Relaxed structures from a DFT study of a neutral Sn atom on Ge's site in clean Ge(001)-2×1

They can include metastable forms and reference structures, such as a clean host or a free molecule. Learned potentials proposed many of the starting structures, and made any amorphous part.

A slab (Ge111H16Sn), relaxed in r2SCAN+rVV10 with the first 32 atoms held:
128
Lattice="11.3144 0 0 0 11.3144 0 0 0 32.5" pbc="T T F"
H 3.415 0.586 6
H 9.072 0.586 6
H 5.071 2.242 6
H 10.728 2.242 6
H 0.586 3.415 6
H 6.244 3.415 6
H 2.242 5.071 6
H 7.899 5.071 6
H 3.415 6.244 6
H 9.072 6.244 6
H 5.071 7.899 6
H 10.728 7.899 6
H 0.586 9.072 6
H 6.244 9.072 6
H 2.242 10.728 6
H 7.899 10.728 6
Ge 4.243 1.414 7
Ge 9.9 1.414 7
Ge 1.414 4.243 7
Ge 7.072 4.243 7
Ge 4.243 7.072 7
Ge 9.9 7.072 7
Ge 1.414 9.9 7
Ge 7.072 9.9 7
Ge 0 0 8.414
Ge 5.657 0 8.414
Ge 2.829 2.829 8.414
Ge 8.486 2.829 8.414
Ge 0 5.657 8.414
Ge 5.657 5.657 8.414
Ge 2.829 8.486 8.414
Ge 8.486 8.486 8.414
Ge 1.415 1.415 9.823
Ge 7.075 1.401 9.819
Ge 4.244 4.244 9.829
Ge 9.913 4.239 9.813
Ge 1.401 7.075 9.819
Ge 7.071 7.071 9.823
Ge 4.239 9.913 9.813
Ge 9.9 9.9 9.83
Ge 2.826 0.002 11.238
Ge 0.002 2.827 11.238
Ge 5.659 2.806 11.227
Ge 2.806 5.659 11.227
Ge 8.508 5.655 11.214
Ge 5.655 8.508 11.214
Ge 11.312 8.488 11.251
Ge 8.488 11.312 11.251
Ge 7.148 4.176 12.589
Ge 4.176 7.148 12.589
Ge 4.239 1.409 12.662
Ge 9.918 1.406 12.663
Ge 1.409 4.239 12.662
Ge 9.895 7.065 12.662
Ge 1.406 9.918 12.663
Ge 7.065 9.895 12.663
Ge 0.004 0.004 14.084
Ge 2.794 2.794 14.081
Ge 8.519 2.818 14.075
Sn 5.663 5.663 14.089
Ge 11.31 5.653 14.078
Ge 2.818 8.519 14.075
Ge 8.496 8.496 14.083
Ge 5.653 11.31 14.078
Ge 1.4 1.399 15.524
Ge 7.074 1.42 15.471
Ge 9.904 4.249 15.519
Ge 1.419 7.075 15.471
Ge 4.249 9.904 15.519
Ge 9.906 9.906 15.478
Ge 4.16 4.161 15.554
Ge 7.146 7.144 15.604
Ge 8.482 0.003 16.883
Ge 5.655 2.802 16.909
Ge 11.313 2.831 16.949
Ge 2.8 5.655 16.909
Ge 0.003 8.485 16.883
Ge 2.832 11.312 16.95
Ge 8.515 5.66 16.977
Ge 5.661 8.514 16.977
Ge 9.874 1.392 18.331
Ge 7.047 4.221 18.334
Ge 4.221 7.045 18.332
Ge 1.394 9.874 18.333
Ge 4.27 1.419 18.355
Ge 1.419 4.269 18.356
Ge 9.947 7.095 18.356
Ge 7.095 9.946 18.356
Ge 2.887 2.886 19.75
Ge 11.295 11.296 19.745
Ge 5.676 0.019 19.783
Ge 8.427 2.771 19.75
Ge 5.639 5.64 19.752
Ge 0.019 5.676 19.783
Ge 2.773 8.424 19.75
Ge 8.548 8.547 19.751
Ge 1.433 1.442 21.051
Ge 9.862 4.221 21.067
Ge 7.094 7.103 21.054
Ge 4.212 9.871 21.067
Ge 7.053 1.398 21.286
Ge 4.269 4.265 21.275
Ge 1.403 7.049 21.286
Ge 9.928 9.924 21.274
Ge 2.818 0.005 22.447
Ge 11.311 2.831 22.449
Ge 8.473 5.663 22.456
Ge 5.655 8.485 22.457
Ge 8.492 0 22.731
Ge 5.659 2.832 22.735
Ge 2.838 5.654 22.736
Ge 0.004 8.486 22.73
Ge 4.093 1.431 24.048
Ge 9.884 1.563 24.055
Ge 1.451 4.08 24.054
Ge 7.226 4.214 24.065
Ge 9.753 7.093 24.052
Ge 4.229 7.216 24.063
Ge 7.112 9.739 24.058
Ge 1.573 9.87 24.058
Ge 0.707 0.693 24.845
Ge 10.626 4.952 24.832
Ge 4.971 10.607 24.831
Ge 6.366 6.351 24.856
Ge 2.4 2.381 25.665
Ge 8.938 3.267 25.66
Ge 8.062 8.044 25.671
Ge 3.28 8.925 25.66

A slab (Ge111H16Sn), relaxed in r2SCAN+rVV10 with the first 32 atoms held:
128
Lattice="11.3144 0 0 0 11.3144 0 0 0 32.5" pbc="T T F"
H 3.415 0.586 6
H 9.072 0.586 6
H 5.071 2.242 6
H 10.728 2.242 6
H 0.586 3.415 6
H 6.244 3.415 6
H 2.242 5.071 6
H 7.899 5.071 6
H 3.415 6.244 6
H 9.072 6.244 6
H 5.071 7.899 6
H 10.728 7.899 6
H 0.586 9.072 6
H 6.244 9.072 6
H 2.242 10.728 6
H 7.899 10.728 6
Ge 4.243 1.414 7
Ge 9.9 1.414 7
Ge 1.414 4.243 7
Ge 7.072 4.243 7
Ge 4.243 7.072 7
Ge 9.9 7.072 7
Ge 1.414 9.9 7
Ge 7.072 9.9 7
Ge 0 0 8.414
Ge 5.657 0 8.414
Ge 2.829 2.829 8.414
Ge 8.486 2.829 8.414
Ge 0 5.657 8.414
Ge 5.657 5.657 8.414
Ge 2.829 8.486 8.414
Ge 8.486 8.486 8.414
Ge 1.415 1.415 9.823
Ge 7.075 1.401 9.82
Ge 4.244 4.244 9.829
Ge 9.914 4.24 9.813
Ge 1.401 7.075 9.82
Ge 7.07 7.071 9.823
Ge 4.24 9.914 9.813
Ge 9.899 9.899 9.83
Ge 2.827 0.003 11.238
Ge 0.002 2.826 11.238
Ge 5.659 2.806 11.227
Ge 2.806 5.659 11.227
Ge 8.508 5.656 11.214
Ge 5.655 8.508 11.214
Ge 11.312 8.487 11.251
Ge 8.488 11.311 11.251
Ge 7.149 4.175 12.588
Ge 4.175 7.149 12.589
Ge 4.238 1.41 12.662
Ge 9.917 1.407 12.663
Ge 1.409 4.238 12.662
Ge 9.894 7.066 12.663
Ge 1.407 9.917 12.662
Ge 7.066 9.894 12.662
Ge 0.012 0.011 14.083
Ge 2.801 2.802 14.083
Ge 8.512 2.811 14.077
Ge 11.303 5.646 14.077
Sn 5.672 5.671 14.087
Ge 2.811 8.512 14.077
Ge 8.503 8.503 14.085
Ge 5.646 11.303 14.077
Ge 1.408 1.406 15.525
Ge 7.064 1.411 15.472
Ge 9.898 4.24 15.519
Ge 1.408 7.066 15.472
Ge 4.243 9.896 15.519
Ge 9.915 9.917 15.478
Ge 4.17 4.173 15.552
Ge 7.154 7.151 15.605
Ge 8.483 0.006 16.884
Ge -0.001 2.83 16.95
Ge 5.651 2.802 16.908
Ge 2.801 5.657 16.909
Ge -0.001 8.484 16.883
Ge 2.832 11.311 16.95
Ge 8.516 5.658 16.977
Ge 5.662 8.513 16.977
Ge 9.876 1.393 18.334
Ge 7.047 4.217 18.331
Ge 4.222 7.046 18.335
Ge 1.394 9.871 18.33
Ge 4.268 1.417 18.357
Ge 1.422 4.268 18.355
Ge 9.946 7.093 18.358
Ge 7.098 9.945 18.355
Ge 5.6 5.595 19.75
Ge 11.258 11.253 19.745
Ge 5.719 0.058 19.78
Ge 2.845 2.845 19.754
Ge 8.466 2.812 19.753
Ge 0.063 5.715 19.78
Ge 2.812 8.466 19.752
Ge 8.506 8.506 19.754
Ge 1.375 1.398 21.055
Ge 9.906 4.28 21.066
Ge 7.034 7.057 21.054
Ge 4.256 9.929 21.066
Ge 7.102 1.442 21.287
Ge 4.224 4.214 21.275
Ge 1.452 7.092 21.287
Ge 9.884 9.874 21.274
Ge 2.815 0.014 22.452
Ge 11.296 2.835 22.451
Ge 8.468 5.674 22.457
Ge 5.64 8.488 22.455
Ge 5.664 2.829 22.737
Ge 2.841 5.65 22.736
Ge 0.009 8.483 22.731
Ge 8.495 11.309 22.731
Ge 1.276 4.244 24.045
Ge 6.934 9.902 24.044
Ge 4.291 1.245 24.058
Ge 10.069 1.366 24.064
Ge 7.062 4.388 24.061
Ge 9.95 6.904 24.058
Ge 4.415 7.021 24.071
Ge 1.407 10.042 24.055
Ge 2.152 2.108 24.839
Ge 9.203 3.507 24.837
Ge 7.813 7.768 24.842
Ge 3.548 9.164 24.837
Ge 0.461 0.424 25.67
Ge 10.895 5.194 25.658
Ge 6.122 6.084 25.68
Ge 5.238 10.851 25.658
